Relaxed structures: Fm-3m Pt(100) on Cmcm NbB(111)

8 cells of Pt(100) on 3 of NbB(111), with [01-1] along [11-2]; the film is strained by +1.6% and −1.9% in the plane and +0.3% along its normal. The learned potential PET-MAD placed the film on the substrate, for up to three pairs of terminations. DFT then relaxed up to 6 Å on each side of the interface, with the rest of the substrate held and the rest of the film rigid, and the same atoms of each slab alone.

The interface (B36Nb36Pt48), relaxed in r2SCAN+rVV10:
120
Lattice="3.3795 4.5091 0 -10.3194 4.5091 0 0 0 38.4" pbc="T T F"
B -7.914 3.875 7.535
B -3.348 3.875 7.535
B 1.218 3.875 7.535
Nb -10.192 4.511 7.632
Nb -5.626 4.511 7.632
Nb -1.06 4.511 7.632
Nb -2.155 1.817 8.138
Nb -7.908 6.326 8.138
Nb -3.341 6.326 8.138
B -4.451 2.564 8.157
B 0.116 2.564 8.157
B -5.637 7.074 8.157
B -5.556 3.246 9.627
B -0.99 3.246 9.627
B -6.743 7.755 9.627
Nb -7.841 3.988 9.847
Nb -3.275 3.988 9.847
Nb 1.291 3.988 9.847
Nb 0.193 1.231 10.257
Nb -5.561 5.74 10.257
Nb -0.994 5.74 10.257
B -2.093 1.971 10.47
B -7.847 6.48 10.47
B -3.28 6.48 10.47
B -3.197 2.653 11.841
B 1.37 2.653 11.841
B -4.383 7.162 11.841
Nb -5.476 3.396 12.033
Nb -0.91 3.396 12.033
Nb -6.663 7.905 12.033
Nb -7.76 5.158 12.489
Nb -3.193 5.158 12.489
Nb 1.373 5.158 12.489
B 0.277 1.379 12.68
B -5.476 5.889 12.68
B -0.91 5.889 12.68
B -0.82 2.083 14.043
B -6.573 6.592 14.043
B -2.007 6.592 14.043
Nb -3.103 2.814 14.234
Nb 1.464 2.814 14.234
Nb -4.29 7.323 14.234
Nb -9.949 4.583 14.696
Nb -5.391 4.582 14.692
Nb -0.82 4.586 14.685
B -7.672 5.312 14.891
B -3.105 5.322 14.877
B 1.466 5.322 14.879
B -3.005 1.51 16.252
B -8.759 6.015 16.286
B -4.202 6.016 16.263
Nb -0.724 2.238 16.445
Nb -1.923 6.751 16.448
Nb -6.495 6.729 16.457
Nb -7.589 3.996 16.928
Nb -3.01 4.016 16.884
Nb 1.564 4.003 16.891
B -0.715 4.751 17.05
B -9.841 4.748 17.084
B -5.295 4.727 17.076
B -0.631 0.921 18.412
B -1.809 5.453 18.433
B -6.389 5.39 18.454
Nb -2.913 1.636 18.658
Nb -4.148 6.158 18.671
Nb -8.707 6.163 18.786
Nb -0.687 3.431 19.017
Nb -5.145 3.427 19.067
Nb -6.436 7.915 19.058
B 1.648 4.146 19.167
B -2.866 4.187 19.175
B -7.442 4.093 19.315
Pt -0.743 1.296 20.643
Pt -1.359 5.511 20.709
Pt -2.938 3.135 20.959
Pt 0.944 3.642 21.069
Pt -8.685 4.554 21.102
Pt -3.364 7.308 21.066
Pt -4.976 5.082 21.156
Pt -7.073 6.715 21.223
Pt -2.667 1.218 22.922
Pt -4.745 2.959 23.044
Pt -1.006 3.486 22.957
Pt -3.029 5.259 23.037
Pt 1.174 1.875 23.096
Pt 2.924 4.176 23.08
Pt -6.881 4.708 23.187
Pt -5.196 7 23.173
Pt -0.734 1.588 25.023
Pt -2.842 3.26 25.012
Pt 0.97 3.846 25.023
Pt -1.144 5.51 25.007
Pt -8.847 4.445 25.084
Pt -4.959 4.97 25.062
Pt -7.17 6.697 25.072
Pt -3.276 7.22 25.075
Pt -2.608 1.315 27.004
Pt 1.239 1.878 27.004
Pt -4.765 3.006 27.004
Pt -0.918 3.569 27.004
Pt 2.929 4.133 27.004
Pt -6.923 4.697 27.004
Pt -3.076 5.26 27.004
Pt -5.233 6.951 27.004
Pt -0.683 1.596 28.968
Pt -2.84 3.287 28.968
Pt 1.007 3.85 28.968
Pt -8.845 4.414 28.968
Pt -4.997 4.978 28.968
Pt -1.15 5.541 28.968
Pt -7.155 6.668 28.968
Pt -3.308 7.232 28.968
Pt -2.605 1.314 30.885
Pt 1.242 1.878 30.885
Pt -4.763 3.005 30.885
Pt -0.916 3.569 30.885
Pt 2.932 4.133 30.885
Pt -6.92 4.696 30.885
Pt -3.073 5.26 30.885
Pt -5.23 6.951 30.885

The strained slab of Fm-3m Pt(100) alone (Pt48), relaxed in r2SCAN+rVV10:
48
Lattice="3.3795 4.5091 0 -10.3194 4.5091 0 0 0 23.04" pbc="T T F"
Pt -0.749 1.605 6.671
Pt -2.907 3.295 6.671
Pt 0.94 3.859 6.671
Pt -8.911 4.423 6.671
Pt -5.064 4.987 6.671
Pt -1.217 5.551 6.671
Pt -7.221 6.678 6.671
Pt -3.374 7.242 6.671
Pt -2.673 1.323 8.588
Pt 1.174 1.887 8.587
Pt -4.83 3.014 8.588
Pt -0.983 3.577 8.587
Pt 2.864 4.141 8.588
Pt -6.987 4.705 8.588
Pt -3.14 5.269 8.588
Pt -5.298 6.96 8.588
Pt -0.75 1.605 10.54
Pt -2.907 3.295 10.54
Pt 0.94 3.859 10.54
Pt -8.912 4.423 10.54
Pt -5.064 4.987 10.54
Pt -1.218 5.55 10.54
Pt -7.222 6.678 10.54
Pt -3.375 7.241 10.54
Pt -2.674 1.323 12.5
Pt 1.173 1.886 12.5
Pt -4.831 3.014 12.5
Pt -0.984 3.577 12.5
Pt 2.863 4.141 12.5
Pt -6.989 4.705 12.5
Pt -3.142 5.268 12.5
Pt -5.299 6.959 12.5
Pt -0.748 1.604 14.464
Pt -2.906 3.295 14.464
Pt 0.941 3.858 14.464
Pt -8.91 4.422 14.464
Pt -5.063 4.986 14.464
Pt -1.216 5.549 14.464
Pt -7.221 6.677 14.464
Pt -3.374 7.24 14.464
Pt -2.671 1.323 16.381
Pt 1.176 1.886 16.381
Pt -4.828 3.014 16.381
Pt -0.981 3.577 16.381
Pt 2.866 4.141 16.381
Pt -6.986 4.704 16.381
Pt -3.139 5.268 16.381
Pt -5.296 6.959 16.381
